Relaxed point defects in FeCo2B (Pnma)

Each is one defect in a periodic cell, named by the atoms that it adds and removes. Nearby atoms may have rearranged, and its site needn't be the most stable one. Unless it was free, the lattice is the bulk crystal's, which may come from another functional.

One interstitial N atom (B16Co32Fe16N, net moment 86 μB), relaxed in r2SCAN with the lattice free:
65
Lattice="0.0056 -0.0041 8.898 5.2518 6.5403 -4.4489 -10.5303 0.017 8.8914" pbc="T T T"
Co 4.305 6.193 -2.93
Fe 2.507 4.879 -1.716
B 3.214 4.966 0.265
Fe 0.089 1.627 0.522
Co 1.649 3.686 0.653
Co 1.663 6.226 0.682
Co -0.984 3.629 1.523
Co -0.991 6.209 1.523
Co 4.283 6.191 1.543
B 0.538 4.966 1.822
N 2.618 3.26 2.214
B -0.609 1.609 2.56
Fe -2.759 4.897 2.761
Co 0.878 2.849 2.931
Fe 2.422 4.965 2.864
Co -1.707 0.329 3.734
Co -1.701 2.914 3.74
Fe -0.116 4.897 3.869
B -3.229 1.631 4.086
B -2.053 4.89 4.782
B 3.199 4.884 4.812
Fe -5.176 1.636 4.987
Fe 0.073 1.618 4.989
Co -3.587 3.606 5.122
Co 1.669 3.586 5.143
Co -3.588 6.173 5.105
Co 1.666 6.189 5.125
Co -6.21 3.628 5.965
Co -0.955 3.599 5.966
Co -0.934 6.158 5.957
Fe -2.538 1.637 6.117
B -4.694 4.911 6.29
B 0.577 4.88 6.307
B -0.6 1.625 7.028
B -5.87 1.656 7.011
Fe -2.755 4.899 7.201
Co -4.359 0.378 7.361
Co -4.338 2.937 7.352
Co 0.917 2.908 7.354
Co -6.959 0.347 8.193
Co -1.706 0.363 8.214
Co -6.963 2.95 8.175
Co -1.707 2.93 8.196
Fe -5.367 4.918 8.329
Fe -0.118 4.9 8.332
B -3.241 1.646 8.537
B -8.493 1.652 8.506
B -2.065 4.905 9.233
Fe -5.177 1.639 9.45
Co -3.592 3.622 9.578
Co -3.586 6.207 9.585
Co -6.172 3.687 10.388
Fe -7.715 1.571 10.454
Fe -2.535 1.639 10.557
B -4.684 4.927 10.759
B -5.832 1.57 11.496
Co -9.576 0.345 11.775
Co -4.303 0.327 11.795
Co -4.309 2.907 11.795
Co -6.957 0.31 12.636
Co -6.943 2.85 12.665
Fe -5.383 4.909 12.796
B -8.507 1.57 13.053
Fe -7.801 1.657 15.035
Co -9.598 0.343 16.248
